Relaxed surfaces of SrTa2N2 (R-3m)

Miller indices refer to the conventional cell with roughly a = 3.2 Å, c = 24.3 Å. A slab's termination, or an adsorbate's site, needn't be the most stable one. Unless it was free, the lattice is the bulk crystal's, which may come from another functional.

A (0001) slab (8 N, 4 Sr and 8 Ta atoms), relaxed in r2SCAN:
20
Lattice="3.1692 0 0 0 5.4891 0 0 0 31.8894" pbc="T T F"
Sr 0 5.427 7.852
N 1.585 0.86 9.519
N 0 3.707 9.649
Ta 0 1.867 10.585
Ta 1.585 4.558 10.676
Ta 0 0.009 13.025
Ta 1.585 2.746 13
N 1.585 0.917 14.134
N 0 3.654 14.12
Sr 0 1.83 15.939
Sr 1.585 4.574 15.95
N 1.585 2.75 17.77
N 0 5.487 17.756
Ta 1.585 0.906 18.865
Ta 0 3.658 18.89
Ta 0 1.846 21.213
Ta 1.585 4.537 21.305
N 1.585 2.697 22.24
N 0 0.054 22.371
Sr 1.585 0.977 24.037

A (0001) slab (4 N, 2 Sr and 4 Ta atoms), relaxed in r2SCAN:
10
Lattice="3.1692 0 0 -1.5846 2.7446 0 0 0 29.534" pbc="T T F"
Ta 0 0 7.765
N 1.585 0.915 8.794
Sr 0 1.83 10.635
N 0 0 12.475
Ta 1.585 0.915 13.585
Ta 0 1.83 15.949
N 0 0 17.059
Sr 1.585 0.915 18.899
N 0 1.83 20.74
Ta 0 0 21.768

A (0001) slab (12 N, 6 Sr and 12 Ta atoms), relaxed in r2SCAN with the first 15 atoms held:
30
Lattice="5.4891 0 0 2.7446 4.7537 0 0 0 31.8894" pbc="T T F"
Ta 0 0 13
Ta 2.745 1.585 13
Ta 5.489 3.169 13
N 3.659 0 14.123
N 0.915 1.585 14.123
N 3.659 3.169 14.123
Sr 1.83 0 15.945
Sr 4.574 1.585 15.945
Sr 1.83 3.169 15.945
N 0 0 17.766
N 2.745 1.585 17.766
N 5.489 3.169 17.766
Ta 3.659 0 18.889
Ta 0.915 1.585 18.889
Ta 3.659 3.169 18.889
Sr 0.001 0 7.834
Sr 2.745 1.585 7.834
N 3.682 0.04 9.54
N 0.938 1.545 9.541
N 3.613 3.169 9.541
Ta 4.595 1.621 10.641
Ta 7.275 3.169 10.641
Ta 4.596 4.716 10.641
Ta 1.78 0.001 21.291
Ta 4.6 1.629 21.292
Ta 1.856 3.127 21.291
N 5.425 0.001 22.264
N 2.777 1.529 22.264
N 5.522 3.225 22.265
Sr 3.66 0.001 24.065

A (01-15) slab (12 N, 6 Sr and 12 Ta atoms), relaxed in r2SCAN:
30
Lattice="3.1692 0 0 1.5846 9.4287 0 0 0 27.7425" pbc="T T F"
Sr 1.583 4.233 7.497
N 3.167 1.991 7.777
N 3.167 6.283 7.82
Ta 1.583 7.554 7.979
Ta 1.583 0.772 8.2
N 1.583 0.764 10.205
Sr 3.168 2.875 10.243
Ta 3.168 6.182 10.155
N 1.583 4.81 10.264
Ta 1.583 8.711 10.498
Ta 1.585 4.888 12.52
N 1.584 8.835 12.619
Sr 1.584 1.455 12.665
N 3.169 3.474 12.729
Ta 3.167 7.406 12.855
Ta 3.171 3.57 14.888
N 3.17 7.502 15.013
Sr 3.169 0.092 15.078
N 1.585 2.141 15.124
Ta 1.584 6.088 15.223
Ta 1.587 2.265 17.244
N 3.17 0.783 17.537
N 1.586 6.167 17.478
Sr 3.17 8.101 17.5
Ta 3.17 4.794 17.587
Ta 3.171 0.776 19.543
Ta 1.586 3.422 19.763
N 3.171 4.693 19.922
N 3.171 8.985 19.966
Sr 1.586 6.743 20.246

A (01-18) slab (24 N, 12 Sr and 24 Ta atoms), relaxed in r2SCAN:
60
Lattice="6.3383 0 0 0 11.0246 0 0 0 27.7152" pbc="T T F"
Sr 0 0.821 6.806
N 1.53 2.209 8.225
N 4.808 2.209 8.225
Ta 3.169 3.28 8.546
Ta 0 3.422 8.634
N 0 7.118 9.244
N 3.169 7.111 9.181
Sr 1.589 9.328 9.314
Sr 4.75 9.328 9.314
Ta 1.584 5.869 9.386
Ta 4.755 5.869 9.386
N 3.169 0.146 10.248
N 0 0.16 10.199
Ta 1.592 1.516 10.376
Ta 4.747 1.516 10.376
Ta 0 3.919 11.31
Ta 3.169 3.906 11.281
N 1.588 5.426 11.342
N 4.75 5.426 11.342
Sr 0 7.505 11.803
Sr 3.169 7.51 11.793
N 1.583 9.391 12.244
N 4.756 9.391 12.244
Ta 0 10.776 12.37
Ta 3.169 10.776 12.382
Ta 1.584 2.115 13.291
Ta 4.754 2.115 13.291
N 0 3.566 13.4
N 3.169 3.565 13.381
Sr 1.591 5.558 13.858
Sr 4.747 5.558 13.858
N 0 7.551 14.315
N 3.169 7.552 14.334
Ta 1.584 9.002 14.424
Ta 4.754 9.002 14.424
Ta 0 0.341 15.345
Ta 3.169 0.341 15.334
N 1.583 1.726 15.471
N 4.756 1.726 15.471
Sr 0 3.612 15.912
Sr 3.169 3.607 15.922
N 1.588 5.691 16.373
N 4.75 5.691 16.373
Ta 0 7.198 16.406
Ta 3.169 7.211 16.435
Ta 1.592 9.601 17.34
Ta 4.747 9.601 17.34
N 0 10.957 17.516
N 3.169 10.971 17.467
Ta 1.584 5.248 18.329
Ta 4.755 5.248 18.329
Sr 1.589 1.789 18.401
Sr 4.75 1.789 18.401
N 0 3.999 18.472
N 3.169 4.006 18.534
Ta 0 7.695 19.081
Ta 3.169 7.837 19.169
N 1.53 8.908 19.491
N 4.808 8.908 19.491
Sr 0 10.296 20.909

A (0 1 -1 11) slab (24 N, 12 Sr and 24 Ta atoms), relaxed in r2SCAN:
60
Lattice="6.3383 0 0 1.5846 13.0095 0 0 0 25.9174" pbc="T T F"
Sr 3.175 4.255 7.15
N 3.171 6.568 7.836
N 6.339 6.592 7.857
Sr 6.342 2.891 8.33
Ta 1.586 7.67 8.27
Ta 4.754 7.672 8.27
N 1.605 4.391 9.435
N 4.738 4.391 9.433
Ta 3.169 10.025 9.448
Ta 6.341 10.025 9.447
N 1.585 11.273 9.451
N 4.755 11.267 9.458
Ta 6.34 5.688 9.828
Ta 3.171 5.669 9.918
Sr 1.632 0.437 10.026
Sr 4.709 0.437 10.023
N 6.34 2.215 10.939
N 3.171 2.215 11.084
Ta 1.588 7.839 11.088
Ta 4.754 7.838 11.088
N 3.17 9.314 11.345
N 6.34 9.311 11.339
Ta 1.599 3.559 11.434
Ta 4.742 3.559 11.433
Sr 1.587 11.267 12.05
Sr 4.755 11.261 12.061
N 1.584 0.085 12.722
N 4.757 0.085 12.723
Ta 3.171 5.766 12.83
Ta 6.34 5.754 12.788
Ta 6.34 1.474 13.043
Ta 3.17 1.485 13.085
N 1.588 7.155 13.151
N 4.754 7.155 13.15
Sr 3.17 8.982 13.823
Sr 6.34 8.988 13.812
Ta 1.573 3.68 14.439
Ta 4.768 3.68 14.44
N 1.586 10.935 14.528
N 4.755 10.938 14.534
N 6.34 5.025 14.789
Ta 3.169 12.41 14.785
Ta 6.342 12.411 14.785
N 3.171 5.024 14.934
Sr 1.54 6.803 15.847
Sr 4.802 6.803 15.85
Ta 3.171 1.552 16.045
Ta 6.34 1.571 15.955
N 1.568 2.849 16.438
N 4.773 2.849 16.44
N 3.172 8.976 16.422
N 6.34 8.982 16.415
Ta 1.587 10.223 16.425
Ta 4.754 10.224 16.426
Sr 3.168 4.349 17.543
Ta 3.171 12.579 17.603
Ta 6.341 12.577 17.603
N 3.172 0.647 18.016
N 6.34 0.671 18.037
Sr 6.335 2.984 18.723
